Relaxed structures from a DFT study of a vacancy of O at the 180° domain wall on (010) in polar orthorhombic (Pca21) ZrO2

They can include metastable forms and reference structures, such as a clean host or a free molecule. Learned potentials proposed many of the starting structures, and made any amorphous part.

The defect with the wall at one place (O175Zr88), relaxed in r2SCAN+rVV10:
263
Lattice="5.0826 5.2714 0 -5.0826 5.2714 0 0.0003 -0.0006 55.8337" pbc="T T T"
O -1.292 1.566 0.064
O -3.834 6.346 0.064
O 1.249 6.346 0.064
O -1.292 6.838 0.064
Zr 0.015 2.655 1.257
Zr -2.527 5.256 1.257
Zr 2.555 5.256 1.257
Zr 0.015 7.926 1.257
O 1.273 1.637 2.534
O -1.269 3.672 2.534
O -3.81 4.238 2.534
O 1.273 4.238 2.534
O -1.268 6.274 2.534
O 3.815 6.273 2.534
O 1.273 6.908 2.534
O -1.269 8.943 2.534
Zr -2.551 2.654 3.811
Zr 2.531 2.654 3.811
Zr -0.011 5.255 3.811
Zr -0.011 10.527 3.811
O -1.245 1.564 5.003
O -3.786 6.344 5.003
O 1.297 6.344 5.003
O -1.245 6.836 5.003
O -1.165 4.161 5.15
O 3.918 4.161 5.15
O 1.376 3.747 5.15
O 1.376 9.018 5.15
Zr 0.083 2.526 6.292
Zr -2.458 5.382 6.292
Zr 2.624 5.382 6.292
Zr 0.083 7.798 6.292
O 1.818 1.888 7.326
O -0.723 6.02 7.325
O 4.36 6.02 7.325
O 1.818 7.159 7.326
O -0.772 3.399 7.914
O -3.313 4.508 7.914
O 1.77 4.509 7.914
O -0.772 8.67 7.914
Zr -2.517 2.781 8.974
Zr 2.566 2.781 8.974
Zr 0.024 5.127 8.974
Zr 0.024 10.398 8.974
O -1.227 1.437 9.986
O -3.768 6.47 9.986
O 1.315 6.471 9.986
O -1.227 6.708 9.986
O 1.314 3.842 10.338
O -1.228 4.065 10.338
O 3.855 4.065 10.338
O 1.314 9.114 10.338
Zr 0.038 2.48 11.349
Zr -2.503 5.427 11.349
Zr 2.579 5.427 11.349
Zr 0.038 7.751 11.349
O -0.677 0.704 12.35
O -0.677 5.975 12.35
O -3.219 7.203 12.35
O 1.864 7.203 12.35
O -0.682 3.341 13.045
O -3.224 4.566 13.045
O 1.859 4.566 13.045
O -0.682 8.613 13.045
Zr -2.51 2.795 14.049
Zr 2.573 2.795 14.049
Zr 0.032 5.112 14.049
Zr 0.032 10.384 14.049
O -1.23 1.418 15.041
O -3.771 6.489 15.041
O 1.311 6.489 15.042
O -1.23 6.69 15.042
O 1.311 3.853 15.419
O -1.23 4.054 15.419
O 3.852 4.054 15.419
O 1.311 9.125 15.419
Zr 0.032 2.476 16.412
Zr -2.509 5.431 16.412
Zr 2.574 5.431 16.412
Zr 0.033 7.748 16.411
O -0.679 0.704 17.415
O 1.86 1.93 17.418
O -0.682 5.978 17.417
O 1.861 7.202 17.415
O -0.675 3.34 18.109
O -3.217 4.568 18.111
O 1.867 4.568 18.111
O -0.673 8.611 18.111
Zr -2.501 2.793 19.111
Zr 2.585 2.791 19.113
Zr 0.041 5.117 19.112
Zr 0.043 10.388 19.113
O -1.223 1.429 20.116
O -3.761 6.476 20.129
O 1.317 6.48 20.121
O -1.223 6.703 20.128
O 1.32 3.833 20.475
O -1.224 4.075 20.47
O 3.861 4.072 20.475
O 1.32 9.107 20.479
Zr 0.028 2.487 21.481
Zr -2.511 5.413 21.494
Zr 2.571 5.419 21.483
Zr 0.031 7.764 21.489
O 4.317 6.03 22.538
O 1.774 7.145 22.545
O 1.759 1.864 22.571
O -0.772 6.043 22.553
O -0.722 3.389 23.112
O -3.26 4.537 23.149
O 1.831 4.519 23.129
O -0.717 8.661 23.141
Zr -2.442 2.74 24.172
Zr 2.64 2.747 24.168
Zr 0.096 5.151 24.16
Zr 0.084 10.446 24.174
O -1.166 1.511 25.278
O 1.374 6.37 25.312
O -1.17 6.788 25.326
O 1.319 3.701 25.45
O -1.228 4.194 25.424
O -3.745 6.379 25.398
O 3.854 4.191 25.464
O 1.304 8.964 25.46
Zr -2.519 5.26 26.635
Zr 2.533 5.279 26.631
Zr -0.015 7.899 26.64
Zr 0.039 2.576 26.675
O -1.279 3.619 27.904
O 1.271 4.222 27.921
O -3.811 4.342 27.922
O 3.891 6.3 27.855
O 1.271 6.86 27.92
O -1.26 8.89 27.938
O -1.35 6.3 27.985
Zr -2.529 2.631 29.201
Zr 0.008 5.278 29.209
Zr 5.059 5.26 29.207
Zr -2.583 7.849 29.165
O 1.22 3.702 30.392
O -1.315 4.194 30.377
O 3.767 4.197 30.417
O -3.879 6.38 30.442
O 1.236 8.965 30.383
O -1.371 1.519 30.513
O 1.167 6.372 30.528
O -1.376 6.786 30.563
Zr -0.101 2.749 31.673
Zr -2.627 5.177 31.667
Zr 2.444 5.153 31.681
Zr -0.102 8.013 31.669
O -1.825 3.392 32.7
O 3.264 3.392 32.73
O -4.365 4.54 32.692
O 0.71 4.521 32.712
O 0.783 1.866 33.269
O -1.776 6.033 33.303
O 3.314 6.048 33.287
O 0.767 7.147 33.295
Zr -0.031 0.145 34.347
Zr -0.031 5.422 34.359
Zr -2.571 7.762 34.361
Zr 2.509 7.767 34.352
O 1.22 3.837 35.366
O -1.321 4.075 35.366
O 3.764 4.078 35.371
O 1.22 9.11 35.362
O -1.319 1.434 35.713
O -3.864 6.479 35.712
O 1.224 6.483 35.72
O -1.319 6.703 35.725
Zr -0.045 2.794 36.728
Zr -2.585 5.119 36.729
Zr 2.499 5.119 36.73
Zr -0.041 8.069 36.73
O -1.871 3.342 37.728
O 3.214 3.343 37.731
O 0.672 4.571 37.729
O 0.673 9.843 37.729
O 0.68 1.933 38.424
O -1.864 5.978 38.426
O 3.222 5.981 38.424
O 0.679 7.206 38.426
Zr -0.032 0.164 39.43
Zr -0.032 5.435 39.429
Zr -2.573 7.75 39.43
Zr 2.509 7.75 39.43
O 1.23 3.858 40.419
O -1.311 4.055 40.419
O 3.772 4.056 40.419
O 1.23 9.13 40.419
O -1.31 1.419 40.8
O -3.852 6.495 40.8
O 1.231 6.495 40.8
O -1.311 6.69 40.801
Zr -0.033 2.8 41.79
Zr -2.574 5.113 41.79
Zr 2.509 5.113 41.79
Zr -0.033 8.072 41.79
O -1.871 3.338 42.786
O 3.212 3.338 42.787
O -4.412 4.575 42.787
O 0.67 4.576 42.787
O 0.671 1.94 43.495
O -1.87 5.973 43.495
O 3.213 5.973 43.495
O 0.672 7.211 43.495
Zr -0.03 0.165 44.493
Zr -0.031 5.436 44.493
Zr -2.572 7.749 44.493
Zr 2.511 7.749 44.492
O 1.234 3.859 45.482
O -1.307 4.054 45.482
O 3.775 4.054 45.482
O 1.234 9.13 45.482
O -1.307 1.419 45.863
O -3.849 6.494 45.863
O 1.234 6.494 45.863
O -1.307 6.691 45.863
Zr -0.028 2.799 46.853
Zr -2.569 5.114 46.853
Zr 2.513 5.114 46.853
Zr -0.028 8.07 46.853
O -1.858 3.343 47.856
O 3.225 3.343 47.856
O -4.399 4.57 47.856
O 0.684 4.569 47.856
O 0.679 1.936 48.553
O -1.862 5.977 48.553
O 3.22 5.977 48.553
O 0.679 7.207 48.553
Zr -0.035 0.159 49.554
Zr -0.035 5.43 49.554
Zr -2.576 7.754 49.554
Zr 2.507 7.754 49.554
O 1.231 3.845 50.564
O -1.31 4.067 50.563
O 3.772 4.067 50.563
O 1.231 9.117 50.563
O -1.311 1.439 50.916
O -3.852 6.473 50.917
O 1.23 6.473 50.916
O -1.311 6.71 50.916
Zr -0.021 2.783 51.928
Zr -2.562 5.129 51.928
Zr 2.52 5.129 51.928
Zr -0.021 8.055 51.928
O -1.767 3.4 52.987
O -4.308 4.511 52.987
O 0.775 4.511 52.987
O -1.767 8.672 52.987
O 0.727 1.89 53.576
O -1.815 6.022 53.576
O 3.268 6.022 53.576
O 0.727 7.161 53.576
Zr -0.079 0.112 54.611
Zr -0.079 5.383 54.611
Zr -2.62 7.799 54.61
Zr 2.462 7.799 54.611
O 1.169 3.748 55.751
O -1.373 4.163 55.751
O 3.71 4.163 55.751
O 1.169 9.02 55.751

The defect with the wall at one place (O175Zr88), relaxed in r2SCAN+rVV10:
263
Lattice="5.0826 5.2714 0 -5.0826 5.2714 0 0.0003 -0.0006 55.8337" pbc="T T T"
O -1.328 1.567 0.072
O -3.869 6.347 0.071
O 1.214 6.347 0.071
O -1.328 6.839 0.072
Zr -0.021 2.656 1.264
Zr -2.564 5.257 1.264
Zr 2.518 5.256 1.264
Zr -0.021 7.927 1.264
O 1.236 1.636 2.54
O -1.307 3.671 2.541
O -3.848 4.238 2.541
O 1.234 4.238 2.541
O -1.306 6.273 2.541
O 3.777 6.273 2.541
O 1.236 6.908 2.54
O -1.307 8.942 2.541
Zr 2.492 2.653 3.819
Zr -0.051 5.253 3.818
Zr 5.032 5.253 3.818
Zr 2.492 7.925 3.819
O -1.285 1.562 5.011
O -3.826 6.342 5.01
O 1.256 6.342 5.01
O -1.285 6.833 5.011
O 1.335 3.745 5.157
O -1.206 4.159 5.156
O 3.877 4.159 5.156
O 1.336 9.016 5.157
Zr 0.042 2.524 6.299
Zr -2.5 5.379 6.299
Zr 2.583 5.379 6.299
Zr 0.042 7.795 6.299
O 1.777 1.885 7.332
O -0.764 6.017 7.332
O 4.318 6.017 7.332
O 1.777 7.156 7.332
O -0.815 3.396 7.921
O -3.356 4.506 7.921
O 1.726 4.506 7.921
O -0.815 8.667 7.921
Zr -2.561 2.778 8.981
Zr 2.522 2.778 8.981
Zr -0.02 5.123 8.981
Zr -0.02 10.395 8.981
O -1.271 1.433 9.991
O -3.813 6.468 9.991
O 1.27 6.468 9.991
O -1.271 6.704 9.992
O 1.269 3.839 10.344
O -1.273 4.061 10.344
O 3.81 4.061 10.344
O 1.269 9.111 10.344
Zr -0.007 2.476 11.355
Zr -2.549 5.424 11.355
Zr 2.534 5.424 11.355
Zr -0.007 7.748 11.355
O 1.82 1.929 12.355
O -0.722 5.971 12.355
O 4.361 5.97 12.355
O 1.82 7.201 12.355
O -0.729 3.336 13.051
O -3.27 4.563 13.051
O 1.813 4.563 13.051
O -0.728 8.608 13.051
Zr -2.558 2.792 14.056
Zr 2.524 2.792 14.056
Zr -0.017 5.107 14.055
Zr -0.017 10.379 14.055
O -1.279 1.412 15.045
O -3.82 6.486 15.045
O 1.262 6.486 15.044
O -1.28 6.683 15.045
O 1.261 3.851 15.426
O -1.28 4.047 15.426
O 3.803 4.047 15.426
O 1.262 9.123 15.426
Zr -0.016 2.47 16.416
Zr -2.557 5.428 16.416
Zr 2.525 5.428 16.416
Zr -0.016 7.741 16.416
O 1.82 1.93 17.414
O -0.721 5.967 17.414
O 4.363 5.966 17.413
O 1.822 7.203 17.413
O -0.72 3.33 18.119
O -3.262 4.567 18.121
O 1.821 4.567 18.12
O -0.719 8.602 18.12
Zr -2.558 2.792 19.118
Zr 2.526 2.791 19.118
Zr -0.016 5.106 19.118
Zr -0.015 10.377 19.118
O -1.279 1.412 20.107
O -3.819 6.483 20.114
O 1.261 6.486 20.109
O -1.281 6.684 20.11
O 1.262 3.845 20.488
O -1.281 4.05 20.485
O 3.803 4.049 20.487
O 1.262 9.119 20.491
Zr -0.02 2.469 21.479
Zr -2.56 5.421 21.484
Zr 2.524 5.425 21.479
Zr -0.019 7.743 21.48
O 1.788 1.909 22.51
O -0.742 5.978 22.484
O 4.343 5.973 22.488
O 1.798 7.19 22.491
O -0.74 3.339 23.161
O -3.27 4.566 23.187
O 1.814 4.553 23.166
O -0.73 8.612 23.175
Zr -2.546 2.777 24.182
Zr 2.543 2.78 24.182
Zr -0.004 5.103 24.167
Zr -0.004 10.389 24.184
O -1.271 1.43 25.192
O 1.267 6.451 25.206
O -1.264 6.69 25.193
O -3.822 6.451 25.273
O 1.273 3.802 25.512
O -1.264 4.084 25.524
O 3.811 4.078 25.533
O 1.261 9.064 25.537
Zr 2.512 5.398 26.545
Zr -0.008 2.486 26.584
Zr -2.562 5.379 26.555
Zr -0.05 7.757 26.561
O 4.211 6.063 27.625
O -0.961 6.097 27.706
O 1.63 7.067 27.673
O 1.682 4.395 28.111
O -0.844 3.408 28.173
O -3.364 4.512 28.169
O -0.83 8.681 28.174
Zr -2.514 2.725 29.237
Zr 2.57 2.68 29.201
Zr 0.046 5.16 29.225
Zr 0.045 10.457 29.216
O -3.71 6.369 30.338
O -1.194 1.546 30.375
O 1.352 6.352 30.364
O -1.193 6.808 30.401
O 1.265 3.682 30.489
O -1.279 4.213 30.51
O 3.801 4.214 30.516
O 1.26 8.97 30.515
Zr -0.048 2.642 31.713
Zr -2.58 5.29 31.716
Zr 2.506 5.276 31.707
Zr -0.058 7.91 31.717
O 1.235 1.607 32.973
O -1.325 3.651 32.974
O -3.859 4.281 32.984
O 1.214 4.272 32.967
O -1.318 6.316 33.007
O 3.77 6.318 32.992
O 1.224 6.881 32.992
O -1.321 8.922 32.989
Zr 2.515 2.614 34.268
Zr -0.018 5.3 34.263
Zr 5.054 5.299 34.263
Zr 2.513 7.893 34.261
O 1.212 3.719 35.45
O -1.328 4.206 35.451
O 3.754 4.204 35.456
O 1.213 8.989 35.456
O -1.409 1.532 35.603
O -3.947 6.393 35.594
O 1.134 6.392 35.604
O -1.41 6.804 35.612
Zr -0.116 2.756 36.741
Zr -2.654 5.169 36.74
Zr 2.428 5.169 36.743
Zr -0.113 8.027 36.744
O -1.85 3.393 37.775
O 3.233 3.394 37.778
O 0.691 4.533 37.774
O 0.692 9.806 37.775
O 0.74 1.883 38.363
O -1.802 6.041 38.367
O 3.282 6.043 38.366
O 0.74 7.154 38.367
Zr -0.054 0.154 39.425
Zr -0.054 5.425 39.425
Zr -2.596 7.769 39.425
Zr 2.488 7.77 39.425
O 1.198 3.843 40.435
O -1.343 4.08 40.436
O 3.74 4.08 40.436
O 1.198 9.115 40.435
O -1.342 1.437 40.789
O -3.884 6.486 40.788
O 1.199 6.486 40.789
O -1.342 6.708 40.789
Zr -0.066 2.8 41.799
Zr -2.607 5.123 41.799
Zr 2.475 5.123 41.799
Zr -0.066 8.071 41.799
O -1.892 3.347 42.8
O 3.19 3.347 42.8
O 0.649 4.575 42.8
O 0.649 9.847 42.8
O 0.655 1.938 43.495
O -1.886 5.984 43.495
O 3.196 5.984 43.495
O 0.655 7.209 43.495
Zr -0.058 0.166 44.499
Zr -0.058 5.438 44.499
Zr -2.599 7.754 44.499
Zr 2.484 7.754 44.499
O 1.205 3.86 45.491
O -1.336 4.06 45.491
O 3.746 4.06 45.491
O 1.205 9.132 45.491
O -1.336 1.424 45.869
O -3.877 6.496 45.869
O 1.205 6.496 45.869
O -1.336 6.696 45.869
Zr -0.057 2.801 46.861
Zr -2.599 5.118 46.861
Zr 2.484 5.118 46.861
Zr -0.057 8.073 46.861
O -1.886 3.347 47.865
O 3.197 3.347 47.865
O 0.656 4.572 47.865
O 0.656 9.843 47.865
O 0.65 1.938 48.56
O -1.891 5.981 48.559
O 3.191 5.981 48.559
O 0.65 7.209 48.56
Zr -0.066 0.161 49.561
Zr -0.066 5.433 49.561
Zr -2.607 7.757 49.561
Zr 2.476 7.757 49.561
O 1.199 3.847 50.571
O -1.342 4.07 50.571
O 3.741 4.07 50.571
O 1.199 9.118 50.571
O -1.343 1.442 50.924
O -3.884 6.475 50.923
O 1.199 6.475 50.923
O -1.342 6.713 50.924
Zr -0.053 2.785 51.935
Zr -2.595 5.131 51.935
Zr 2.488 5.131 51.935
Zr -0.053 8.057 51.935
O -1.798 3.403 52.996
O -4.339 4.513 52.996
O 0.744 4.513 52.996
O -1.798 8.675 52.996
O 0.694 1.891 53.583
O -1.847 6.025 53.583
O 3.235 6.025 53.583
O 0.694 7.162 53.583
Zr 2.428 2.53 54.618
Zr -0.114 5.384 54.618
Zr 4.969 5.384 54.618
Zr 2.428 7.801 54.618
O 1.134 3.749 55.759
O -1.408 4.164 55.758
O 3.675 4.164 55.758
O 1.134 9.02 55.759

The defect with the wall at one place (O175Zr88), relaxed in r2SCAN+rVV10:
263
Lattice="5.0826 5.2714 0 -5.0826 5.2714 0 0.0003 -0.0006 55.8337" pbc="T T T"
O -1.33 1.566 0.071
O -3.872 6.345 0.071
O 1.211 6.345 0.071
O -1.33 6.837 0.071
Zr -0.025 2.654 1.265
Zr -2.567 5.256 1.265
Zr 2.516 5.256 1.265
Zr -0.025 7.926 1.265
O 1.233 1.636 2.54
O -1.31 3.671 2.541
O -3.852 4.239 2.542
O 1.231 4.239 2.542
O -1.308 6.273 2.541
O 3.774 6.273 2.541
O 1.233 6.908 2.54
O -1.31 8.942 2.542
Zr 2.488 2.655 3.819
Zr -0.054 5.254 3.82
Zr 5.028 5.254 3.82
Zr 2.488 7.926 3.819
O -1.29 1.564 5.011
O -3.831 6.344 5.011
O 1.252 6.344 5.011
O -1.29 6.835 5.011
O 1.33 3.747 5.157
O -1.212 4.161 5.157
O 3.871 4.161 5.157
O 1.33 9.018 5.157
Zr 0.037 2.526 6.299
Zr -2.505 5.381 6.299
Zr 2.577 5.381 6.3
Zr 0.036 7.798 6.299
O 1.771 1.887 7.332
O -0.77 6.019 7.332
O 4.313 6.019 7.332
O 1.771 7.159 7.332
O -0.821 3.398 7.921
O -3.363 4.508 7.921
O 1.72 4.508 7.921
O -0.821 8.67 7.921
Zr -2.568 2.781 8.982
Zr 2.515 2.781 8.982
Zr -0.026 5.126 8.982
Zr -0.026 10.397 8.982
O -1.278 1.436 9.992
O -3.82 6.471 9.992
O 1.263 6.471 9.992
O -1.278 6.707 9.992
O 1.261 3.842 10.345
O -1.28 4.064 10.345
O 3.803 4.064 10.345
O 1.261 9.114 10.345
Zr -0.015 2.479 11.356
Zr -2.556 5.427 11.356
Zr 2.526 5.427 11.356
Zr -0.015 7.751 11.356
O 1.812 1.932 12.355
O -0.729 5.974 12.356
O 4.354 5.974 12.355
O 1.812 7.204 12.355
O -0.737 3.34 13.052
O -3.278 4.566 13.052
O 1.805 4.566 13.052
O -0.737 8.611 13.052
Zr -2.567 2.796 14.057
Zr 2.516 2.796 14.057
Zr -0.025 5.111 14.057
Zr -0.026 10.382 14.057
O -1.288 1.415 15.045
O -3.829 6.49 15.045
O 1.253 6.49 15.045
O -1.288 6.687 15.046
O 1.253 3.856 15.427
O -1.289 4.05 15.427
O 3.794 4.05 15.427
O 1.253 9.127 15.427
Zr -0.025 2.474 16.417
Zr -2.566 5.432 16.417
Zr 2.517 5.432 16.417
Zr -0.024 7.745 16.417
O 1.814 1.936 17.413
O -0.727 5.969 17.413
O 4.356 5.969 17.413
O 1.815 7.209 17.411
O -0.728 3.334 18.122
O -3.27 4.572 18.123
O 1.813 4.573 18.122
O -0.728 8.606 18.122
Zr -2.569 2.797 19.12
Zr 2.514 2.798 19.119
Zr -0.027 5.109 19.12
Zr -0.026 10.381 19.12
O -1.29 1.413 20.105
O -3.83 6.492 20.111
O 1.25 6.493 20.104
O -1.293 6.686 20.106
O 1.251 3.854 20.493
O -1.293 4.049 20.488
O 3.791 4.049 20.489
O 1.251 9.129 20.493
Zr -0.029 2.47 21.48
Zr -2.568 5.431 21.48
Zr 2.515 5.432 21.478
Zr -0.029 7.745 21.478
O 1.8 1.926 22.498
O -0.727 5.967 22.463
O 4.355 5.965 22.472
O 1.809 7.208 22.473
O -0.739 3.333 23.175
O -3.268 4.58 23.194
O 1.813 4.569 23.181
O -0.73 8.608 23.185
Zr -2.578 2.793 24.182
Zr 2.518 2.797 24.192
Zr -0.028 5.102 24.168
Zr -0.023 10.383 24.186
O -1.288 6.667 25.143
O -1.298 1.405 25.152
O -3.838 6.491 25.244
O 1.244 6.488 25.169
O 1.251 3.85 25.544
O -1.286 4.046 25.541
O 3.79 4.053 25.545
O 1.243 9.113 25.552
Zr -0.036 2.472 26.537
Zr -2.552 5.417 26.535
Zr 2.503 5.433 26.523
Zr -0.059 7.739 26.537
O -0.744 5.966 27.547
O 4.334 5.977 27.528
O 1.791 7.187 27.556
O -0.728 3.328 28.248
O 1.794 4.497 28.197
O -3.255 4.601 28.236
O -0.721 8.611 28.242
Zr -2.547 2.787 29.237
Zr 2.54 2.78 29.234
Zr -0.001 5.107 29.236
Zr 0.009 10.412 29.215
O -1.261 1.44 30.244
O -3.79 6.496 30.223
O 1.284 6.468 30.24
O -1.257 6.702 30.247
O 1.283 3.833 30.593
O -1.262 4.079 30.603
O 3.819 4.083 30.586
O 1.279 9.112 30.593
Zr -0.011 2.5 31.609
Zr -2.551 5.423 31.608
Zr 2.537 5.414 31.607
Zr -0.009 7.769 31.604
O 1.733 1.876 32.663
O -0.81 6.04 32.671
O 4.28 6.04 32.665
O 1.734 7.149 32.665
O -0.762 8.662 33.248
O -0.759 3.389 33.256
O -3.299 4.527 33.254
O 1.781 4.525 33.254
Zr -2.494 2.748 34.289
Zr 2.59 2.748 34.288
Zr 0.048 5.166 34.29
Zr 0.049 10.437 34.289
O -1.199 1.529 35.429
O -3.74 6.385 35.428
O 1.343 6.385 35.43
O -1.199 6.802 35.43
O 1.262 3.71 35.576
O -1.28 4.204 35.577
O 3.802 4.203 35.574
O 1.26 8.982 35.575
Zr -0.046 2.623 36.769
Zr -2.587 5.292 36.77
Zr 2.496 5.291 36.769
Zr -0.045 7.894 36.77
O 1.238 1.604 38.045
O -1.305 3.64 38.046
O -3.847 4.274 38.044
O 1.236 4.274 38.045
O -1.304 6.309 38.046
O 3.779 6.309 38.046
O 1.238 6.876 38.046
O -1.305 8.912 38.044
Zr -0.02 0.02 39.324
Zr 2.522 2.621 39.323
Zr -0.02 5.292 39.324
Zr 2.522 7.892 39.324
O 1.214 3.71 40.515
O -1.327 4.202 40.516
O 3.756 4.202 40.515
O 1.214 8.982 40.515
O -1.406 1.528 40.662
O -3.947 6.384 40.661
O 1.135 6.384 40.662
O -1.406 6.8 40.662
Zr -0.112 2.748 41.804
Zr -2.654 5.165 41.804
Zr 2.429 5.164 41.804
Zr -0.112 8.019 41.804
O -1.845 3.388 42.839
O 3.237 3.388 42.839
O 0.696 4.524 42.839
O 0.696 9.795 42.839
O 0.745 1.874 43.424
O -1.797 6.038 43.424
O 3.286 6.038 43.424
O 0.744 7.145 43.424
Zr -0.054 0.146 44.486
Zr -0.054 5.418 44.486
Zr -2.595 7.765 44.486
Zr 2.487 7.765 44.486
O 1.197 3.835 45.5
O -1.344 4.077 45.5
O 3.739 4.076 45.5
O 1.197 9.106 45.5
O -1.343 1.434 45.848
O -3.884 6.477 45.848
O 1.198 6.477 45.848
O -1.343 6.706 45.848
Zr -0.066 2.791 46.862
Zr -2.607 5.12 46.862
Zr 2.475 5.12 46.862
Zr -0.066 8.063 46.862
O -1.881 3.348 47.87
O 3.202 3.348 47.87
O 0.66 4.563 47.87
O 0.66 9.834 47.87
O 0.66 1.926 48.55
O -1.881 5.984 48.55
O 3.202 5.984 48.55
O 0.66 7.198 48.55
Zr -0.066 0.155 49.56
Zr -0.066 5.427 49.56
Zr -2.608 7.755 49.56
Zr 2.475 7.755 49.56
O 1.196 3.841 50.573
O -1.345 4.07 50.573
O 3.738 4.07 50.573
O 1.196 9.112 50.573
O -1.345 1.44 50.921
O -3.886 6.47 50.921
O 1.197 6.47 50.921
O -1.345 6.712 50.921
Zr -0.056 2.781 51.936
Zr -2.597 5.129 51.936
Zr 2.485 5.129 51.936
Zr -0.056 8.053 51.936
O -1.799 3.401 52.997
O -4.34 4.509 52.997
O 0.743 4.509 52.997
O -1.799 8.673 52.997
O 0.693 1.887 53.582
O -1.848 6.023 53.582
O 3.235 6.023 53.582
O 0.693 7.158 53.582
Zr 2.425 2.528 54.618
Zr -0.116 5.381 54.618
Zr 4.967 5.381 54.618
Zr 2.425 7.799 54.618
O 1.13 3.747 55.759
O -1.411 4.163 55.759
O 3.671 4.163 55.759
O 1.13 9.018 55.759
